Relaxed point defects in Ba4Ta2O9 (P321)

Each is one defect in a periodic cell, named by the atoms that it adds and removes. Nearby atoms may have rearranged, and its site needn't be the most stable one. Unless it was free, the lattice is the bulk crystal's, which may come from another functional.

One interstitial Ta atom (Ba24O54Ta13, charge +5), loosely relaxed in r2SCAN:
91
Lattice="10.2973 0 0 5.1487 8.9178 0 0 0 16.9613" pbc="T T T"
Ba 8.638 3.013 0.026
Ba 13.668 5.971 0.021
Ba 8.588 8.844 0.027
Ta 10.299 5.943 0.625
O 5.974 1.752 0.704
O 3.681 2.867 0.706
O 5.79 4.295 0.705
O 1.713 0.086 1.943
O 9.363 1.433 1.941
O 4.369 7.388 1.942
Ta 5.15 2.97 2.087
O 9.452 4.669 2.127
O 11.822 5.848 2.124
O 9.62 7.312 2.125
Ba 11.712 3.04 2.164
Ba 7.081 6.163 2.165
Ba 12.099 8.627 2.165
Ta 5.149 8.914 2.774
O 6.057 1.829 3.467
O 3.706 2.757 3.464
O 5.681 4.33 3.466
Ta 10.299 5.944 3.65
Ba 8.742 2.849 4.225
Ba 13.756 6.141 4.229
Ba 8.398 8.844 4.226
O 8.789 0.018 4.271
O 0.773 1.297 4.271
O 5.887 7.599 4.272
O 11.144 4.461 4.465
O 8.593 5.959 4.468
O 11.166 7.415 4.466
Ta 5.153 2.974 4.948
Ta 5.15 8.916 5.765
O 4.472 1.589 6.108
O 6.692 3.077 6.104
O 4.289 4.253 6.105
Ba 6.918 0.016 6.36
Ba 1.709 2.918 6.359
Ba 6.824 5.978 6.359
O 9.539 1.55 6.581
O 14.481 7.484 6.582
O 6.873 8.798 6.582
Ta 5.147 2.968 7.838
O 10.99 4.376 8.28
O 8.597 6.129 8.279
O 11.313 7.326 8.282
Ba 8.573 3.032 8.513
Ba 13.681 5.906 8.509
Ba 8.639 8.892 8.513
O 6.087 1.56 8.58
O 3.458 2.862 8.582
O 5.901 4.485 8.579
Ta 10.299 5.944 9.115
O 1.728 0.084 10.399
O 9.357 1.447 10.398
O 4.364 7.376 10.398
Ba 11.867 3.055 10.648
O 9.438 4.67 10.609
O 11.829 5.835 10.609
Ba 7.013 6.026 10.647
O 9.627 7.324 10.608
Ba 12.014 8.748 10.65
Ta 5.149 8.915 11.208
Ta 10.298 5.943 12.125
O 5.939 4.459 12.549
O 6.041 1.541 12.556
O 3.463 2.909 12.552
O 0.752 1.3 12.709
Ba 8.68 2.837 12.674
Ba 13.791 6.095 12.678
O 5.9 7.613 12.709
Ba 8.42 8.898 12.675
O 13.941 8.916 12.708
O 11.023 4.407 12.949
O 8.604 6.087 12.948
O 11.266 7.339 12.948
Ta 5.148 2.972 13.285
Ta 5.148 8.915 14.197
Ba 6.911 0.024 14.749
Ba 1.718 2.918 14.747
Ba 6.819 5.968 14.75
O 9.534 1.546 15.022
O 4.464 1.585 15.037
O 6.69 3.069 15.034
O 4.293 4.253 15.032
O 14.485 7.48 15.021
O 6.871 8.802 15.022
Ta 5.15 2.969 16.177
O 11.053 4.399 16.755
O 8.585 6.061 16.756
O 11.258 7.368 16.756

One interstitial Ta atom (Ba24O54Ta13, charge +4, atomic moments summing to 0.7 μB), loosely relaxed in r2SCAN:
91
Lattice="10.2973 0 0 5.1487 8.9178 0 0 0 16.9613" pbc="T T T"
Ba 8.639 3.011 0.027
Ba 13.667 5.973 0.026
Ba 8.587 8.848 0.029
Ta 10.299 5.944 0.63
O 6.126 1.81 0.653
O 3.655 2.707 0.653
O 5.665 4.398 0.653
O 1.708 0.022 1.953
O 9.422 1.462 1.953
O 4.317 7.425 1.952
Ta 5.149 2.971 2.051
O 9.481 4.658 2.134
O 11.818 5.878 2.132
O 9.596 7.293 2.133
Ba 11.761 3.037 2.183
Ba 7.054 6.125 2.185
Ba 12.082 8.665 2.185
Ta 5.149 8.914 2.786
O 6.298 2.011 3.437
O 3.743 2.456 3.439
O 5.405 4.446 3.44
Ta 10.3 5.944 3.649
O 8.789 0.026 4.293
O 0.78 1.292 4.293
Ba 8.774 2.859 4.261
Ba 13.731 6.163 4.26
O 5.879 7.594 4.294
Ba 8.388 8.806 4.26
O 11.243 4.517 4.469
O 8.593 5.843 4.472
O 11.066 7.472 4.471
Ta 5.15 2.97 4.834
Ta 5.149 8.915 5.788
O 4.454 1.609 6.087
O 6.677 3.048 6.089
O 4.319 4.252 6.091
Ba 6.908 0.042 6.359
Ba 1.734 2.912 6.358
Ba 6.806 5.955 6.357
O 9.553 1.551 6.612
O 14.471 7.493 6.61
O 6.866 8.781 6.612
Ta 5.148 2.971 7.759
O 10.981 4.375 8.282
O 8.598 6.136 8.281
O 11.317 7.32 8.285
O 6.077 1.557 8.541
O 3.46 2.872 8.541
Ba 8.551 3.038 8.514
O 5.909 4.479 8.544
Ba 13.686 5.885 8.511
Ba 8.655 8.909 8.515
Ta 10.298 5.944 9.12
O 1.727 0.084 10.4
O 9.358 1.449 10.4
O 4.361 7.378 10.399
Ba 11.874 3.056 10.649
O 9.429 4.675 10.615
O 11.828 5.825 10.615
O 9.635 7.329 10.614
Ba 7.01 6.021 10.65
Ba 12.01 8.753 10.651
Ta 5.149 8.915 11.211
Ta 10.298 5.944 12.134
O 6.008 1.52 12.557
O 3.463 2.949 12.551
O 5.975 4.439 12.553
O 8.793 0.012 12.709
O 0.763 1.295 12.709
Ba 8.666 2.841 12.692
Ba 13.799 6.083 12.695
O 5.889 7.607 12.709
Ba 8.427 8.908 12.691
O 10.994 4.395 12.959
O 8.609 6.118 12.958
O 11.293 7.32 12.959
Ta 5.147 2.971 13.316
Ta 5.149 8.916 14.199
Ba 6.898 0.051 14.762
Ba 1.747 2.917 14.76
Ba 6.805 5.944 14.76
O 9.546 1.549 15.024
O 4.447 1.602 15.003
O 6.689 3.05 15.006
O 4.313 4.265 15.002
O 14.478 7.488 15.024
O 6.869 8.792 15.024
Ta 5.15 2.972 16.224
O 11.095 4.419 16.765
O 8.579 6.017 16.767
O 11.221 7.398 16.766

O in place of one Ba atom (Ba23O55Ta12, charge -2), loosely relaxed in r2SCAN:
90
Lattice="10.2973 0 0 5.1487 8.9178 0 0 0 16.9613" pbc="T T T"
Ba 13.676 5.877 0
O 6.486 1.569 0.128
O 3.342 3.237 0.128
O 5.93 4.441 0.179
Ta 10.277 5.989 0.624
O 5.145 1.469 0.768
O 9.351 1.42 1.911
O 4.342 7.337 1.947
O 1.67 0.016 2
Ba 11.893 2.974 2.093
Ba 7.03 6.08 2.075
O 9.431 4.6 2.184
O 11.842 5.766 2.185
O 9.645 7.209 2.157
Ba 11.927 8.712 2.167
Ta 15.408 8.89 2.751
Ta 10.291 5.865 3.667
O 6.028 1.495 4.027
O 3.44 2.867 3.998
O 5.927 4.43 3.954
Ba 8.443 8.901 4.106
Ba 8.634 2.817 4.188
Ba 13.779 6.032 4.21
O 11.018 1.256 4.277
O 5.842 7.566 4.288
O 13.903 8.903 4.267
O 10.992 4.344 4.543
O 8.597 6.063 4.496
O 11.247 7.276 4.511
Ta 5.136 2.955 4.81
Ta 5.127 8.88 5.748
Ba 6.847 0.119 6.288
Ba 1.839 2.839 6.299
O 6.665 3.051 6.344
O 4.285 4.228 6.337
Ba 6.721 5.843 6.27
O 4.447 1.576 6.364
O 9.503 1.506 6.586
O 14.455 7.456 6.589
O 6.846 8.782 6.585
Ta 5.132 2.946 7.843
O 11.013 4.374 8.281
O 8.588 6.051 8.253
O 11.254 7.318 8.27
Ba 8.517 3.033 8.455
Ba 13.662 5.83 8.463
Ba 8.654 8.893 8.465
O 6.109 1.553 8.692
O 3.438 2.812 8.704
O 5.857 4.496 8.681
Ta 10.279 5.921 9.113
O 9.307 1.414 10.336
O 4.341 7.362 10.34
O 1.696 0.087 10.354
O 9.423 4.64 10.617
O 11.804 5.82 10.621
Ba 6.974 6.022 10.641
O 9.586 7.293 10.595
Ba 11.876 3.03 10.685
Ba 11.982 8.748 10.657
Ta 15.415 8.903 11.175
Ta 10.262 5.913 12.145
O 6.057 1.571 12.442
O 5.837 4.513 12.409
O 3.432 2.838 12.514
O 10.979 1.304 12.641
Ba 8.608 2.829 12.721
Ba 13.784 6.042 12.735
O 5.854 7.613 12.651
O 13.89 8.894 12.653
Ba 3.269 0.002 12.804
O 11.162 7.358 12.948
O 11.038 4.43 13.001
O 8.566 6.014 12.958
Ta 5.157 2.996 13.308
Ta 10.247 0.002 14.168
Ba 6.774 0.103 14.796
O 4.505 1.659 14.843
O 6.69 3.114 14.759
O 4.315 4.279 14.808
Ba 1.852 2.814 14.877
Ba 6.725 5.916 14.851
O 6.802 8.856 14.925
O 9.474 1.544 14.985
O 14.469 7.47 14.994
Ta 5.054 2.942 16.341
O 8.609 5.899 16.729
O 11.378 7.267 16.743
O 11.001 4.388 16.808
Ba 8.586 3.123 16.91

O in place of one Ba atom (Ba23O55Ta12, charge -4), loosely relaxed in r2SCAN:
90
Lattice="10.2973 0 0 5.1487 8.9178 0 0 0 16.9613" pbc="T T T"
Ba 8.575 3.111 0.099
Ba 13.634 5.803 0.134
O 3.404 3.007 0.209
O 5.782 4.569 0.18
O 6.216 1.723 0.263
O 9.753 7.099 1.767
O 9.396 1.374 1.993
Ba 11.893 2.963 2.126
Ba 7.081 6.069 2.078
O 4.385 7.328 2.062
Ba 11.969 8.748 2.144
O 6.873 8.915 2.108
O 9.436 4.374 2.397
O 12.069 5.592 2.46
Ta 5.159 8.866 2.855
Ta 10.348 5.798 3.465
O 6.025 1.569 3.995
O 3.428 2.931 4.031
O 5.902 4.487 4
Ba 8.535 8.836 4.184
Ba 8.674 2.811 4.293
Ba 13.783 6.056 4.321
O 8.596 6.198 4.315
O 11.064 7.432 4.34
O 8.793 0.005 4.38
O 0.759 1.281 4.368
O 5.863 7.589 4.41
O 10.914 4.493 4.737
Ta 5.135 2.988 4.828
Ta 5.169 8.898 5.856
Ba 6.823 0.077 6.235
Ba 6.851 5.85 6.212
Ba 1.849 2.884 6.323
O 4.47 1.593 6.368
O 6.686 3.06 6.353
O 4.313 4.252 6.397
O 9.591 1.547 6.691
O 14.463 7.517 6.718
O 6.899 8.763 6.671
Ta 5.171 2.966 7.859
O 8.636 6.078 8.222
O 11.325 7.307 8.242
O 11.042 4.36 8.277
Ba 8.537 3.031 8.526
Ba 3.541 0.014 8.556
Ba 3.438 5.856 8.557
O 6.13 1.543 8.686
O 3.484 2.822 8.732
O 5.926 4.485 8.72
Ta 10.325 5.925 9.084
O 1.683 0.117 10.373
O 9.298 1.413 10.405
O 4.385 7.372 10.453
O 9.464 4.638 10.575
O 11.846 5.818 10.585
O 9.629 7.284 10.557
Ba 11.908 3.015 10.713
Ba 7.011 6.084 10.681
Ba 12.015 8.782 10.706
Ta 10.303 0.022 11.276
Ta 10.303 5.917 12.103
O 6.124 1.673 12.443
O 5.774 4.588 12.392
O 3.438 2.804 12.499
O 10.935 1.376 12.704
O 13.891 8.897 12.729
Ba 8.598 2.878 12.795
Ba 13.777 6.113 12.842
O 5.915 7.692 12.761
O 11.126 4.459 12.948
O 8.591 5.912 12.892
O 11.19 7.383 12.873
Ba 8.547 8.786 13.206
Ta 5.134 3.052 13.304
Ta 10.207 0.066 14.269
O 4.498 1.733 14.824
O 6.661 3.207 14.79
O 4.247 4.332 14.771
Ba 6.705 0.131 14.914
Ba 1.859 2.895 14.874
Ba 6.734 5.962 14.899
O 9.411 1.615 15.042
O 1.585 0.111 15.076
O 14.513 7.499 15.091
O 9.593 7.507 15.359
Ta 5.113 2.975 16.355
O 10.987 4.819 16.476
O 8.343 5.632 16.838
Ta 10.093 6.486 16.844
O 11.797 7.497 16.906

O in place of one Ba atom (Ba23O55Ta12, charge -1, atomic moments summing to 0.9 μB), loosely relaxed in r2SCAN:
90
Lattice="10.2973 0 0 5.1487 8.9178 0 0 0 16.9613" pbc="T T T"
Ba 13.643 5.936 0.029
O 6.345 1.513 0.224
O 3.352 3.257 0.168
O 5.989 4.36 0.216
Ta 10.259 6.03 0.621
O 5.086 1.338 0.734
O 9.303 1.414 1.903
O 1.665 0.065 1.961
O 4.351 7.341 1.952
Ba 11.874 3.004 2.112
Ba 7.028 6.088 2.094
O 9.433 4.616 2.172
O 11.842 5.796 2.173
O 9.643 7.227 2.153
Ba 12 8.642 2.26
Ta 15.424 8.909 2.737
Ta 10.287 5.86 3.667
O 6.035 1.513 3.988
O 3.447 2.876 3.983
O 5.922 4.443 3.955
Ba 8.451 8.914 4.101
O 11.012 1.272 4.249
Ba 8.619 2.82 4.201
Ba 3.504 6.008 4.23
O 5.862 7.588 4.257
O 13.904 8.898 4.268
O 11.007 4.345 4.523
O 8.596 6.054 4.488
O 11.245 7.273 4.51
Ta 5.141 2.957 4.803
Ta 5.129 8.883 5.734
Ba 6.845 0.116 6.298
O 4.452 1.576 6.344
Ba 1.841 2.837 6.298
O 6.671 3.046 6.331
O 4.291 4.229 6.335
Ba 6.731 5.851 6.274
O 9.509 1.509 6.569
O 14.478 7.447 6.574
O 6.854 8.791 6.556
Ta 5.138 2.942 7.833
O 11.017 4.361 8.287
O 8.593 6.043 8.258
O 11.263 7.304 8.269
Ba 8.526 3.022 8.452
Ba 3.377 5.832 8.457
Ba 8.646 8.889 8.458
O 6.112 1.543 8.676
O 3.445 2.802 8.695
O 5.866 4.485 8.679
Ta 10.285 5.911 9.112
O 1.705 0.08 10.386
O 9.327 1.417 10.354
O 4.35 7.356 10.358
O 9.432 4.635 10.626
O 11.814 5.814 10.628
Ba 6.983 6.017 10.632
O 9.593 7.285 10.598
Ba 11.992 8.729 10.618
Ba 11.889 3.023 10.675
Ta 15.418 8.898 11.19
Ta 10.268 5.912 12.141
O 6.044 1.553 12.399
O 5.847 4.506 12.427
O 3.432 2.865 12.56
O 10.983 1.299 12.674
Ba 8.636 2.833 12.703
Ba 13.782 6.042 12.715
O 5.851 7.607 12.679
O 13.884 8.897 12.661
Ba 8.413 8.902 12.806
O 11.18 7.354 12.948
O 11.028 4.423 13.006
O 8.574 6.027 12.962
Ta 5.187 2.966 13.269
Ta 15.39 8.913 14.187
Ba 6.796 0.092 14.761
O 6.672 3.082 14.755
Ba 6.758 5.942 14.85
O 4.511 1.65 14.856
Ba 1.796 2.816 14.873
O 4.317 4.297 14.856
O 9.454 1.539 15.002
O 14.446 7.461 14.996
O 6.788 8.845 14.953
Ta 4.983 3.051 16.24
O 8.599 5.942 16.726
O 10.973 4.415 16.787
O 11.374 7.315 16.753
Ba 8.58 3.135 16.932

O in place of one Ba atom (Ba23O55Ta12, charge -3, atomic moments summing to 0.9 μB), loosely relaxed in r2SCAN:
90
Lattice="10.2973 0 0 5.1487 8.9178 0 0 0 16.9613" pbc="T T T"
O 6.603 1.53 0.023
O 3.293 3.246 0.12
O 5.905 4.401 0.194
Ta 10.281 5.972 0.622
O 4.78 1.671 1.194
O 9.348 1.419 1.904
O 4.346 7.315 1.928
O 1.648 0.005 1.974
Ba 11.903 2.967 2.08
Ba 7.025 6.056 2.057
Ba 11.855 8.813 2.065
O 9.43 4.594 2.183
O 11.832 5.756 2.194
O 9.639 7.209 2.157
Ta 15.387 8.875 2.729
Ta 10.293 5.875 3.665
Ba 3.307 0.005 4.023
O 3.434 2.864 4.026
O 5.911 4.449 3.965
O 6.055 1.516 4.068
Ba 8.64 2.823 4.163
Ba 13.755 6.058 4.179
O 11.02 1.258 4.257
O 5.846 7.569 4.274
O 13.908 8.899 4.255
O 8.588 6.054 4.484
O 11.229 7.281 4.531
O 10.989 4.353 4.553
Ta 5.136 2.968 4.824
Ta 5.14 8.889 5.726
Ba 6.857 0.13 6.278
Ba 1.84 2.837 6.292
Ba 6.724 5.857 6.258
O 4.461 1.587 6.38
O 6.669 3.078 6.36
O 4.28 4.235 6.351
O 9.511 1.514 6.567
O 14.464 7.466 6.576
O 6.855 8.79 6.569
Ta 5.14 2.956 7.856
O 8.595 6.061 8.25
O 11.013 4.381 8.266
O 11.256 7.327 8.273
Ba 8.53 3.039 8.446
Ba 13.657 5.846 8.451
Ba 8.665 8.888 8.45
O 6.125 1.571 8.707
O 3.443 2.81 8.71
O 5.848 4.516 8.686
Ta 10.286 5.923 9.115
O 1.705 0.083 10.321
O 9.312 1.41 10.308
O 4.355 7.357 10.314
O 9.419 4.641 10.603
O 11.806 5.807 10.612
O 9.598 7.295 10.601
Ba 11.896 3.027 10.706
Ba 6.982 6.019 10.651
Ba 11.969 8.765 10.696
Ta 15.424 8.901 11.149
Ta 10.262 5.897 12.149
O 5.873 4.45 12.365
O 5.976 1.507 12.523
O 3.432 2.798 12.539
O 11.009 1.284 12.606
O 5.854 7.597 12.623
O 13.906 8.905 12.623
Ba 8.583 2.821 12.716
Ba 3.498 6.039 12.731
Ba 3.314 0.022 12.801
O 11.014 4.395 12.988
O 8.572 6.017 12.965
O 11.198 7.311 12.954
Ta 5.151 3.026 13.393
Ta 10.278 0 14.141
O 6.724 3.122 14.732
O 4.29 4.347 14.718
Ba 6.804 0.119 14.809
O 9.524 1.554 14.943
Ba 1.895 2.816 14.883
Ba 6.705 5.872 14.862
O 6.831 8.838 14.897
O 4.497 1.683 14.951
O 14.485 7.486 14.976
Ta 5.084 2.758 16.56
O 8.608 5.898 16.731
O 11.369 7.255 16.742
O 11.017 4.391 16.8
Ba 8.585 3.106 16.872
Ba 3.391 5.837 16.91

O in place of one Ta atom (Ba24O55Ta11, charge +1, atomic moments summing to 1.7 μB), loosely relaxed in r2SCAN:
90
Lattice="10.2973 0 0 5.1487 8.9178 0 0 0 16.9613" pbc="T T T"
Ba 8.574 3.12 0.031
Ba 13.603 5.864 0.016
Ba 8.726 8.859 0.05
O 6.072 1.518 0.201
O 3.432 2.908 0.2
O 5.957 4.502 0.201
O 1.73 0.1 1.933
O 9.36 1.435 1.924
O 4.401 7.376 1.908
Ba 11.947 2.986 2.19
O 12.017 5.829 2.244
Ba 6.945 6.013 2.167
Ba 12.045 8.811 2.167
O 9.304 4.55 2.273
O 9.624 7.513 2.366
Ta 5.155 8.915 2.751
Ta 10.347 5.872 3.18
O 6.076 1.527 4.009
O 3.473 2.893 3.995
O 5.944 4.48 4.002
O 13.939 8.877 4.245
O 11.028 1.314 4.256
Ba 8.662 2.888 4.316
Ba 3.503 6.032 4.291
O 5.931 7.617 4.251
Ba 8.456 8.902 4.328
O 11.079 4.652 4.541
O 10.966 7.307 4.544
O 8.694 5.902 4.559
Ta 5.165 2.963 4.839
Ta 15.441 8.912 5.761
O 4.471 1.601 6.347
Ba 1.828 2.949 6.313
Ba 6.863 0.163 6.354
O 6.683 3.064 6.356
O 4.308 4.248 6.351
Ba 6.707 5.861 6.372
O 9.511 1.52 6.589
O 14.496 7.473 6.581
O 6.849 8.811 6.595
Ta 5.138 2.97 7.861
O 11.011 4.394 8.282
O 8.595 6.096 8.268
O 11.282 7.338 8.265
Ba 3.497 0.006 8.511
Ba 8.538 3.036 8.519
Ba 13.688 5.878 8.518
O 6.113 1.564 8.692
O 3.437 2.832 8.69
O 5.872 4.509 8.702
Ta 10.295 5.947 9.106
O 1.72 0.075 10.457
O 9.371 1.449 10.455
O 4.357 7.391 10.453
O 9.437 4.67 10.613
O 11.83 5.842 10.609
O 9.622 7.327 10.608
Ba 12.02 8.764 10.65
Ba 11.875 3.041 10.65
Ba 6.996 6.029 10.653
Ta 0 -0.001 11.282
Ta 10.299 5.946 12.126
O 6.076 1.554 12.488
O 3.456 2.875 12.491
O 5.911 4.488 12.487
Ba 8.67 2.874 12.745
Ba 13.772 6.07 12.745
Ba 8.456 8.893 12.749
O 8.8 0.03 12.782
O 0.776 1.285 12.782
O 5.876 7.607 12.783
O 11.228 7.367 12.949
O 11.067 4.434 12.95
O 8.605 6.04 12.952
Ta 5.15 2.974 13.304
Ta 0.005 0.002 14.289
Ba 6.86 0.174 14.734
Ba 1.869 2.895 14.739
Ba 6.722 5.856 14.734
O 4.457 1.609 14.844
O 6.684 3.057 14.839
O 4.315 4.258 14.841
O 9.575 1.571 15.104
O 14.451 7.507 15.101
O 6.873 8.767 15.111
Ta 5.153 2.976 16.325
O 10.939 4.744 16.442
O 11.017 7.129 16.446
O 8.916 6.004 16.451
O 10.292 5.957 16.935

O in place of one Ta atom (Ba24O55Ta11, charge -1), loosely relaxed in r2SCAN:
90
Lattice="10.2973 0 0 5.1487 8.9178 0 0 0 16.9613" pbc="T T T"
O 6.128 1.566 0.203
O 3.449 2.807 0.197
O 5.863 4.507 0.207
Ta 10.298 5.936 0.904
O 1.711 0.118 1.887
O 9.332 1.409 1.892
O 4.401 7.367 1.893
O 9.349 4.53 2.046
O 11.988 5.808 2.043
O 9.556 7.46 2.035
Ba 11.856 3.09 2.109
Ba 7.066 6.011 2.119
Ba 11.979 8.698 2.122
Ta 5.152 8.91 2.709
O 5.924 1.446 4.003
O 3.451 3.08 3.996
O 6.107 4.394 4.01
Ba 8.688 2.965 4.128
Ba 13.669 6.032 4.135
Ba 8.538 8.82 4.128
O 11.01 1.338 4.224
O 5.96 7.627 4.226
O 13.929 8.859 4.23
O 10.298 5.955 4.346
Ta 5.153 2.971 4.813
O 8.922 6.016 4.846
O 11.022 7.151 4.804
O 10.956 4.761 4.901
Ta 5.153 8.914 5.702
Ba 6.887 0.183 6.318
O 4.443 1.618 6.335
Ba 1.868 2.87 6.307
O 6.681 3.031 6.348
O 4.335 4.262 6.339
Ba 6.701 5.861 6.314
O 9.523 1.524 6.554
O 14.52 7.474 6.555
O 6.867 8.83 6.551
Ta 5.151 2.967 7.841
O 11.031 4.391 8.285
O 8.595 6.072 8.28
O 11.271 7.345 8.274
Ba 8.559 3.057 8.445
Ba 13.665 5.874 8.441
Ba 8.673 8.89 8.442
O 6.117 1.556 8.674
O 3.438 2.829 8.662
O 5.878 4.515 8.674
Ta 10.3 5.94 9.116
O 4.371 7.373 10.35
O 1.724 0.088 10.351
O 9.356 1.437 10.351
O 9.442 4.663 10.619
O 11.83 5.837 10.614
O 9.622 7.319 10.612
Ba 11.88 3.049 10.654
Ba 7.007 6.012 10.657
Ba 12.009 8.753 10.658
Ta 5.151 8.911 11.176
Ta 10.298 5.938 12.149
O 6.092 1.561 12.456
O 3.465 2.853 12.45
O 5.901 4.482 12.457
Ba 3.297 0.01 12.709
O 0.754 1.29 12.666
Ba 8.636 2.834 12.712
Ba 3.516 6.049 12.712
O 5.896 7.61 12.664
O 13.947 8.915 12.665
O 11.054 4.423 12.969
O 8.608 6.054 12.971
O 11.239 7.35 12.965
Ta 5.15 2.965 13.298
Ta 5.15 8.909 14.167
Ba 6.859 0.116 14.84
O 4.487 1.582 14.804
Ba 1.832 2.907 14.838
O 6.68 3.08 14.811
O 4.285 4.231 14.805
Ba 6.76 5.865 14.838
O 9.539 1.533 14.984
O 14.49 7.479 14.982
O 6.864 8.795 14.985
Ta 5.15 2.962 16.331
O 11.033 4.409 16.793
O 8.615 6.055 16.789
O 11.256 7.33 16.792
Ba 8.588 3.11 16.912
Ba 13.603 5.868 16.908
Ba 8.709 8.836 16.912

O in place of one Ta atom (Ba24O55Ta11, charge -3), loosely relaxed in r2SCAN:
90
Lattice="10.2973 0 0 5.1487 8.9178 0 0 0 16.9613" pbc="T T T"
Ba 13.256 5.981 0.047
O 5.852 4.616 0.133
O 3.333 3.029 0.178
Ba 8.49 3.092 0.151
O 6.019 1.763 0.329
O 6.878 8.871 1.927
O 9.43 1.424 1.974
O 4.316 7.38 1.977
Ba 11.803 3.095 2.181
Ba 7.061 6 2.191
Ba 12.022 8.723 2.214
O 9.581 7.439 2.328
O 9.277 4.517 2.365
O 11.967 5.725 2.36
Ta 5.188 8.868 2.767
Ta 10.287 5.911 3.49
O 6.005 1.529 4.046
O 3.448 2.947 4.018
O 5.958 4.446 4.013
Ba 8.498 8.855 4.236
O 8.814 0.03 4.322
O 0.813 1.246 4.288
Ba 8.671 2.884 4.289
Ba 13.72 6.048 4.265
O 5.865 7.57 4.3
O 8.624 6.108 4.546
O 10.952 4.391 4.564
O 11.257 7.268 4.553
Ta 5.134 2.979 4.848
Ta 5.153 8.907 5.773
Ba 6.845 0.101 6.256
Ba 1.824 2.913 6.268
Ba 6.776 5.874 6.265
O 4.462 1.605 6.4
O 6.68 3.07 6.396
O 4.3 4.252 6.398
O 9.612 1.552 6.645
O 14.464 7.515 6.648
O 6.869 8.737 6.622
Ta 5.155 2.973 7.879
O 11.054 4.42 8.307
O 8.604 6.071 8.303
O 11.262 7.365 8.304
Ba 3.52 0.008 8.471
Ba 8.543 3.053 8.476
Ba 3.398 5.868 8.479
O 6.142 1.581 8.729
O 3.46 2.822 8.74
O 5.87 4.519 8.737
Ta 10.304 5.953 9.137
O 1.732 0.133 10.389
O 9.361 1.47 10.405
O 4.383 7.406 10.377
O 9.468 4.669 10.64
O 11.836 5.886 10.641
O 9.607 7.33 10.633
Ba 11.892 3.059 10.667
Ba 7 6.03 10.66
Ba 12.023 8.789 10.668
Ta 0.01 0.018 11.22
Ta 10.304 5.969 12.168
O 6.16 1.673 12.4
O 3.462 2.745 12.446
O 5.776 4.56 12.423
O 11.042 1.33 12.712
O 5.945 7.65 12.677
O 13.975 8.907 12.699
Ba 3.324 0.003 12.758
Ba 8.685 2.894 12.797
Ba 13.765 6.092 12.778
O 11.157 4.497 12.976
O 8.599 5.964 12.965
O 11.14 7.445 12.988
Ta 5.143 2.995 13.292
Ta 5.194 8.915 14.227
O 4.226 4.277 14.739
Ba 6.973 0.32 14.809
O 4.494 1.637 14.827
Ba 1.883 2.828 14.806
O 6.65 3.142 14.782
Ba 6.616 5.856 14.77
O 14.558 7.468 15.001
O 6.915 8.793 15.015
O 9.556 1.522 15.057
O 10.148 5.672 16.236
Ta 5.046 3.061 16.357
O 10.77 4.356 16.442
O 8.659 5.646 16.39
O 11.672 7.888 16.763
Ba 9.16 8.356 16.941

O in place of one Ta atom (Ba24O55Ta11, charge -5), loosely relaxed in r2SCAN:
90
Lattice="10.2973 0 0 5.1487 8.9178 0 0 0 16.9613" pbc="T T T"
Ba 13.095 5.877 0.011
O 6.475 1.899 0.205
O 3.611 2.363 0.208
O 5.464 4.628 0.231
O 9.525 1.514 1.999
O 14.58 7.463 2.022
O 6.893 8.858 2.027
Ba 11.959 3.016 2.086
Ba 12.06 8.826 2.092
Ba 6.943 6.014 2.205
O 9.276 4.615 2.383
O 12.002 5.714 2.414
O 9.698 7.521 2.391
Ta 0.029 0.011 2.814
Ta 10.321 5.947 3.475
O 5.922 1.474 4.048
O 3.49 3.083 4.048
O 6.094 4.38 4.067
Ba 8.721 2.933 4.245
Ba 13.711 6.074 4.275
Ba 8.534 8.844 4.252
O 8.826 0.114 4.357
O 0.872 1.231 4.363
O 5.816 7.559 4.371
O 10.896 4.403 4.61
O 8.64 6.196 4.566
O 11.326 7.239 4.626
Ta 5.163 2.969 4.874
Ta 5.172 8.917 5.817
Ba 1.832 2.946 6.242
Ba 6.867 0.102 6.253
Ba 6.812 5.872 6.264
O 4.451 1.618 6.417
O 6.698 3.029 6.426
O 4.349 4.272 6.428
O 9.666 1.586 6.682
O 14.417 7.563 6.688
O 6.869 8.692 6.691
Ta 5.164 2.97 7.898
O 11.094 4.425 8.292
O 8.622 6.047 8.282
O 11.271 7.364 8.306
Ba 3.545 0.004 8.486
Ba 8.551 3.048 8.473
Ba 3.395 5.861 8.473
O 6.128 1.561 8.746
O 3.465 2.828 8.751
O 5.897 4.501 8.758
Ta 10.316 5.942 9.126
O 1.729 0.088 10.343
O 9.354 1.423 10.333
O 4.385 7.359 10.353
O 9.505 4.628 10.596
O 11.847 5.874 10.637
O 9.604 7.301 10.61
Ba 11.905 3.027 10.681
Ba 6.989 6.008 10.67
Ba 12.018 8.781 10.686
Ta 5.155 8.909 11.176
Ta 10.304 5.936 12.152
O 6.293 1.751 12.333
O 3.516 2.603 12.348
O 5.649 4.578 12.369
O 11.01 1.307 12.637
O 5.939 7.635 12.643
O 13.953 8.869 12.635
Ba 8.682 2.902 12.797
Ba 13.742 6.06 12.794
Ba 8.478 8.848 12.826
O 8.574 5.849 12.866
O 11.196 4.496 12.972
O 11.074 7.444 12.974
Ta 5.149 2.959 13.253
Ta 0.007 0.001 14.17
O 4.62 1.528 14.704
O 6.667 3.213 14.722
O 4.194 4.15 14.732
Ba 6.529 5.881 14.791
Ba 7.007 0.323 14.877
Ba 1.957 2.692 14.882
O 9.547 1.542 14.969
O 14.497 7.489 14.958
O 6.859 8.805 14.98
O 8.897 6.062 15.729
Ta 5.183 2.983 16.357
O 11.37 3.941 16.755
O 11.59 7.84 16.762
Ba 8.912 3.606 16.944
O 7.956 6.102 16.891
Ba 9.059 8.435 16.955
